Relaxed structures: P63mc CdS(10-10) on I4/mmm Ba2ZnN2(001)

3 cells of CdS(10-10) on 5 of Ba2ZnN2(001), with [1-210] along [010]; the film is strained by +2.2% and −0.1% in the plane and −0.8% along its normal. The learned potential PET-MAD placed the film on the substrate, for up to three pairs of terminations. DFT then relaxed up to 6 Å on each side of the interface, with the rest of the substrate held and the rest of the film rigid, and the same atoms of each slab alone.

The interface (40 Ba, 36 Cd, 40 N, 36 S and 20 Zn atoms), relaxed in r2SCAN+rVV10:
172
Lattice="4.1458 0 0 0 20.7289 0 0 0 60.48" pbc="T T F"
Ba 0.011 -0.002 7.789
Ba 0.011 4.144 7.789
Ba 0.011 8.29 7.789
Ba 0.011 12.436 7.789
Ba 0.011 16.581 7.789
N 2.083 2.071 8.176
N 2.083 6.216 8.176
N 2.083 10.362 8.176
N 2.083 14.508 8.176
N 2.083 18.654 8.176
Zn 2.076 2.073 9.981
Zn 2.076 6.219 9.981
Zn 2.076 10.364 9.981
Zn 2.076 14.51 9.981
Zn 2.076 18.656 9.981
N 2.069 2.079 11.799
N 2.069 6.224 11.799
N 2.069 10.37 11.799
N 2.069 14.516 11.799
N 2.069 18.662 11.799
Ba 4.143 -0.001 11.939
Ba 4.143 4.145 11.939
Ba 4.143 8.291 11.939
Ba 4.143 12.436 11.939
Ba 4.143 16.582 11.939
Ba 2.073 2.073 14.373
Ba 2.073 6.219 14.373
Ba 2.073 10.364 14.373
Ba 2.073 14.51 14.373
Ba 2.073 18.656 14.373
N 0 0 14.555
N 0 4.146 14.555
N 0 8.291 14.555
N 0 12.437 14.555
N 0 16.583 14.555
Zn 0 0 16.379
Zn 0 4.146 16.379
Zn 0 8.291 16.379
Zn 0 12.437 16.379
Zn 0 16.583 16.379
N 0 0 18.203
N 0 4.146 18.203
N 0 8.291 18.203
N 0 12.437 18.203
N 0 16.583 18.203
Ba 2.073 2.073 18.385
Ba 2.073 6.219 18.385
Ba 2.073 10.364 18.385
Ba 2.073 14.51 18.385
Ba 2.073 18.656 18.385
Ba 0 0 20.83
Ba 0 4.146 20.83
Ba 0 8.292 20.83
Ba 0 12.437 20.83
Ba 0 16.583 20.83
N 2.073 2.073 21.012
N 2.073 6.219 21.012
N 2.073 10.364 21.012
N 2.073 14.51 21.012
N 2.073 18.656 21.012
Zn 2.073 2.073 22.836
Zn 2.073 6.219 22.836
Zn 2.073 10.364 22.836
Zn 2.073 14.51 22.836
Zn 2.073 18.656 22.836
N 2.073 2.073 24.66
N 2.073 6.219 24.66
N 2.073 10.364 24.66
N 2.073 14.51 24.66
N 2.073 18.656 24.66
Ba 0 0 24.842
Ba 0 4.146 24.842
Ba 0 8.291 24.842
Ba 0 12.437 24.842
Ba 0 16.583 24.842
Ba 2.087 2.093 27.328
Ba 2.067 6.229 27.334
Ba 2.079 10.364 27.334
N 3.921 12.469 27.295
Ba 2.057 14.515 27.307
Ba 2.024 18.634 27.271
N 3.854 20.65 27.272
N 0.001 4.13 27.628
N 0.018 8.263 27.587
N 4.009 16.58 27.658
Zn 0.15 0.011 28.993
Zn 0.175 12.48 29.041
Zn 0.042 4.044 29.442
Zn 4.101 8.378 29.402
Zn 3.889 16.65 29.456
N 0.891 0.305 30.582
N 0.841 12.385 30.684
N 3.665 8.346 31.171
N 4.018 4.2 31.261
N 3.806 16.754 31.293
Ba 1.627 18.733 31.429
Ba 2.897 1.541 31.518
Ba 2.176 6.12 31.496
Ba 2.829 11.102 31.634
Ba 1.573 14.682 31.598
Cd 0.306 8.653 33.092
Cd 0.252 3.755 33.351
Cd 3.709 16.981 33.499
S 3.687 13.357 33.69
S 3.732 19.749 33.682
S 0.04 6.173 34.111
S 2.105 2.554 34.599
S 2.16 9.455 34.629
S 1.645 16.42 34.801
Cd 1.652 20.679 34.837
Cd 1.617 13.778 35.023
Cd 2.137 7.01 35.334
Cd 1.829 3.267 37.055
Cd 1.817 10.283 37.07
Cd 1.826 17.291 37.183
S 1.816 19.847 37.213
S 1.814 12.824 37.311
S 1.833 5.819 37.456
S 3.9 2.548 38.364
Cd 3.9 6.882 38.368
S 3.9 9.458 38.364
Cd 3.9 13.792 38.368
S 3.9 16.368 38.364
Cd 3.9 20.701 38.368
Cd 3.9 3.426 40.746
Cd 3.9 10.336 40.746
Cd 3.9 17.246 40.746
S 3.901 6.001 40.752
S 3.901 12.911 40.752
S 3.901 19.821 40.752
S 1.827 2.548 41.927
Cd 1.827 6.882 41.931
S 1.827 9.458 41.927
Cd 1.827 13.792 41.931
S 1.827 16.368 41.927
Cd 1.827 20.701 41.931
Cd 1.827 3.426 44.31
S 1.828 6.001 44.315
Cd 1.827 10.336 44.31
S 1.828 12.911 44.315
Cd 1.827 17.246 44.31
S 1.828 19.821 44.315
S 3.9 2.548 45.49
Cd 3.9 6.882 45.494
S 3.9 9.458 45.49
Cd 3.9 13.792 45.494
S 3.9 16.368 45.49
Cd 3.9 20.701 45.494
Cd 3.9 3.426 47.873
S 3.901 6.001 47.878
Cd 3.9 10.336 47.873
S 3.901 12.911 47.878
Cd 3.9 17.246 47.873
S 3.901 19.821 47.878
Cd 1.827 0.031 48.982
Cd 1.827 6.94 48.982
Cd 1.827 13.85 48.982
S 1.827 2.583 49.072
S 1.827 9.493 49.072
S 1.827 16.403 49.072
S 1.828 6.087 51.405
S 1.828 12.996 51.405
S 1.828 19.906 51.405
Cd 1.831 3.473 51.516
Cd 1.831 10.382 51.516
Cd 1.831 17.292 51.516
Cd 3.901 0.456 51.998
Cd 3.901 7.366 51.998
Cd 3.901 14.275 51.998
S 3.903 2.755 52.724
S 3.903 9.664 52.724
S 3.903 16.574 52.724

The strained slab of P63mc CdS(10-10) alone (36 Cd and 36 S atoms), relaxed in r2SCAN+rVV10:
72
Lattice="4.1458 0 0 0 20.7289 0 0 0 33.6" pbc="T T F"
S 3.876 6.195 7.198
S 3.876 13.106 7.2
S 3.876 20.016 7.199
Cd 3.873 3.897 7.922
Cd 3.873 10.808 7.923
Cd 3.872 17.717 7.922
Cd 1.803 0.009 8.403
Cd 1.803 6.918 8.402
Cd 1.803 13.829 8.403
S 1.8 2.623 8.515
S 1.8 9.531 8.515
S 1.8 16.443 8.515
Cd 1.8 3.48 10.936
S 1.8 6.033 10.851
Cd 1.8 10.389 10.936
S 1.8 12.942 10.851
Cd 1.8 17.299 10.936
S 1.8 19.852 10.851
S 3.873 2.541 12.042
Cd 3.872 6.875 12.046
S 3.873 9.45 12.042
Cd 3.872 13.784 12.046
S 3.873 16.36 12.042
Cd 3.872 20.694 12.046
Cd 3.873 3.419 14.425
S 3.873 5.994 14.43
Cd 3.873 10.329 14.425
S 3.873 12.903 14.43
Cd 3.873 17.238 14.425
S 3.873 19.813 14.43
S 1.8 2.541 15.605
Cd 1.8 6.875 15.609
S 1.8 9.45 15.605
Cd 1.8 13.784 15.609
S 1.8 16.36 15.605
Cd 1.8 20.694 15.609
Cd 1.8 3.419 17.988
S 1.8 5.994 17.993
Cd 1.8 10.329 17.988
S 1.8 12.903 17.993
Cd 1.8 17.238 17.988
S 1.8 19.813 17.993
S 3.873 2.541 19.168
Cd 3.872 6.875 19.172
S 3.873 9.45 19.168
Cd 3.872 13.784 19.172
S 3.873 16.36 19.168
Cd 3.872 20.694 19.172
Cd 3.873 3.419 21.551
S 3.873 5.994 21.556
Cd 3.873 10.329 21.551
S 3.873 12.903 21.556
Cd 3.873 17.238 21.551
S 3.873 19.813 21.556
Cd 1.8 0.023 22.66
S 1.8 2.576 22.75
Cd 1.8 6.933 22.66
S 1.8 9.486 22.75
Cd 1.8 13.842 22.66
S 1.8 16.395 22.75
S 1.801 6.079 25.083
S 1.801 12.989 25.083
S 1.801 19.898 25.083
Cd 1.803 3.465 25.194
Cd 1.803 10.375 25.194
Cd 1.803 17.284 25.194
Cd 3.873 0.449 25.676
Cd 3.873 7.358 25.676
Cd 3.873 14.268 25.676
S 3.876 2.747 26.402
S 3.876 9.657 26.402
S 3.876 16.566 26.402
